Relaxed structures: Im-3m Li(110) on P6222 NbGe2(0001)

10 cells of Li(110) on 4 of NbGe2(0001), with [1-10] along [11-20]; the film is strained by +0.9% and −1.1% in the plane and +0.5% along its normal. The learned potential PET-MAD placed the film on the substrate, for up to three pairs of terminations. DFT then relaxed up to 6 Å on each side of the interface, with the rest of the substrate held and the rest of the film rigid, and the same atoms of each slab alone.

The interface (Ge48Li50Nb24), relaxed in r2SCAN+rVV10:
122
Lattice="4.9569 0 0 0 17.1712 0 0 0 38.4" pbc="T T F"
Ge 0.006 1.468 7.593
Ge 2.458 2.823 7.586
Ge 2.485 5.761 7.593
Ge 4.937 7.116 7.586
Ge 0.006 10.053 7.593
Ge 2.458 11.409 7.586
Ge 2.485 14.346 7.593
Ge 4.937 15.701 7.586
Nb 2.479 0 7.818
Nb 0 4.293 7.818
Nb 2.479 8.586 7.818
Nb 0 12.879 7.818
Ge 3.76 0.718 9.922
Ge 3.668 3.57 9.915
Ge 1.281 5.01 9.922
Ge 1.19 7.862 9.915
Ge 3.76 9.303 9.922
Ge 3.668 12.155 9.915
Ge 1.281 13.596 9.922
Ge 1.19 16.448 9.915
Nb 1.235 2.145 9.969
Nb 3.714 6.438 9.969
Nb 1.235 10.731 9.969
Nb 3.714 15.024 9.969
Ge 1.214 0.701 12.186
Nb 3.718 2.146 12.186
Ge 1.265 3.592 12.186
Ge 3.692 4.994 12.186
Nb 1.239 6.439 12.186
Ge 3.743 7.885 12.186
Ge 1.214 9.286 12.186
Nb 3.718 10.732 12.186
Ge 1.265 12.178 12.186
Ge 3.692 13.579 12.186
Nb 1.239 15.025 12.186
Ge 3.743 16.47 12.186
Nb 2.477 -0.001 14.428
Nb 4.941 4.284 14.445
Nb 2.477 8.585 14.445
Nb 0.014 12.885 14.446
Ge 4.94 1.407 14.453
Ge 2.486 2.876 14.463
Ge 2.448 5.691 14.458
Ge 0.008 7.169 14.453
Ge 4.947 9.999 14.453
Ge 2.507 11.477 14.458
Ge 2.469 14.293 14.464
Ge 0.015 15.761 14.453
Ge 3.738 0.662 16.713
Nb 1.224 2.147 16.692
Ge 3.661 3.636 16.744
Ge 1.248 4.942 16.745
Nb 3.705 6.427 16.682
Ge 1.207 7.911 16.713
Ge 3.748 9.256 16.713
Nb 1.25 10.741 16.682
Ge 3.707 12.226 16.746
Ge 1.294 13.531 16.745
Nb 3.731 15.021 16.694
Ge 1.218 16.505 16.713
Nb 3.577 2.119 18.817
Nb 1.112 6.45 18.817
Nb 3.841 10.716 18.818
Nb 1.378 15.048 18.819
Ge 1.393 9.351 19.049
Ge 1.104 0.739 19.065
Ge 1.091 3.469 19.123
Ge 3.623 5.116 19.119
Ge 3.561 7.814 19.051
Ge 1.33 12.048 19.119
Ge 3.865 13.698 19.122
Ge 3.855 16.429 19.069
Li 0 8.577 21.046
Li 2.628 3.746 21.123
Li 2.328 13.408 21.119
Li 2.477 17.169 21.085
Li 0.151 4.87 21.155
Li 4.804 12.293 21.156
Li 0.327 1.871 21.279
Li 2.797 6.743 21.282
Li 2.154 10.415 21.282
Li 4.619 15.284 21.281
Li 4.806 10.333 23.544
Li 2.325 15.378 23.54
Li 2.545 1.771 23.558
Li 0.063 6.818 23.558
Li 2.466 5.121 23.749
Li 2.433 8.573 23.722
Li 4.914 17.163 23.703
Li 4.944 3.452 23.761
Li 2.397 12.032 23.753
Li 4.873 13.697 23.769
Li 4.864 1.706 26.17
Li 2.385 3.423 26.17
Li 4.864 5.14 26.17
Li 2.385 6.857 26.17
Li 4.864 8.574 26.17
Li 2.385 10.291 26.17
Li 4.864 12.008 26.17
Li 2.385 13.725 26.17
Li 4.864 15.443 26.17
Li 2.385 17.16 26.17
Li 2.383 1.708 28.597
Li 4.861 3.426 28.597
Li 2.383 5.143 28.597
Li 4.861 6.86 28.597
Li 2.383 8.577 28.597
Li 4.861 10.294 28.597
Li 2.383 12.011 28.597
Li 4.861 13.728 28.597
Li 2.383 15.445 28.597
Li 4.861 17.163 28.597
Li 4.854 1.71 30.968
Li 2.375 3.427 30.968
Li 4.854 5.144 30.968
Li 2.375 6.862 30.968
Li 4.854 8.579 30.968
Li 2.375 10.296 30.968
Li 4.854 12.013 30.968
Li 2.375 13.73 30.968
Li 4.854 15.447 30.968
Li 2.375 17.164 30.968

The strained slab of Im-3m Li(110) alone (Li50), relaxed in r2SCAN+rVV10:
50
Lattice="4.9569 0 0 0 17.1712 0 0 0 23.04" pbc="T T F"
Li 4.834 1.694 6.725
Li 2.356 3.411 6.725
Li 4.834 5.128 6.725
Li 2.356 6.845 6.725
Li 4.834 8.562 6.725
Li 2.356 10.28 6.725
Li 4.834 11.997 6.725
Li 2.356 13.714 6.725
Li 4.834 15.431 6.725
Li 2.356 17.148 6.725
Li 2.364 1.692 9.095
Li 4.842 3.409 9.095
Li 2.364 5.126 9.095
Li 4.842 6.843 9.095
Li 2.364 8.561 9.095
Li 4.842 10.278 9.095
Li 2.364 11.995 9.095
Li 4.842 13.712 9.095
Li 2.364 15.429 9.095
Li 4.842 17.146 9.095
Li 4.845 1.688 11.517
Li 2.367 3.405 11.517
Li 4.845 5.123 11.517
Li 2.367 6.84 11.517
Li 4.845 8.557 11.517
Li 2.367 10.274 11.517
Li 4.845 11.991 11.517
Li 2.367 13.708 11.517
Li 4.845 15.425 11.517
Li 2.367 17.142 11.517
Li 2.365 1.691 13.943
Li 4.843 3.408 13.943
Li 2.365 5.126 13.943
Li 4.843 6.843 13.943
Li 2.365 8.56 13.943
Li 4.843 10.277 13.943
Li 2.365 11.994 13.943
Li 4.843 13.711 13.943
Li 2.365 15.428 13.943
Li 4.843 17.145 13.943
Li 4.835 1.693 16.315
Li 2.357 3.41 16.315
Li 4.835 5.127 16.315
Li 2.357 6.845 16.315
Li 4.835 8.562 16.315
Li 2.357 10.279 16.315
Li 4.835 11.996 16.315
Li 2.357 13.713 16.315
Li 4.835 15.43 16.315
Li 2.357 17.147 16.315
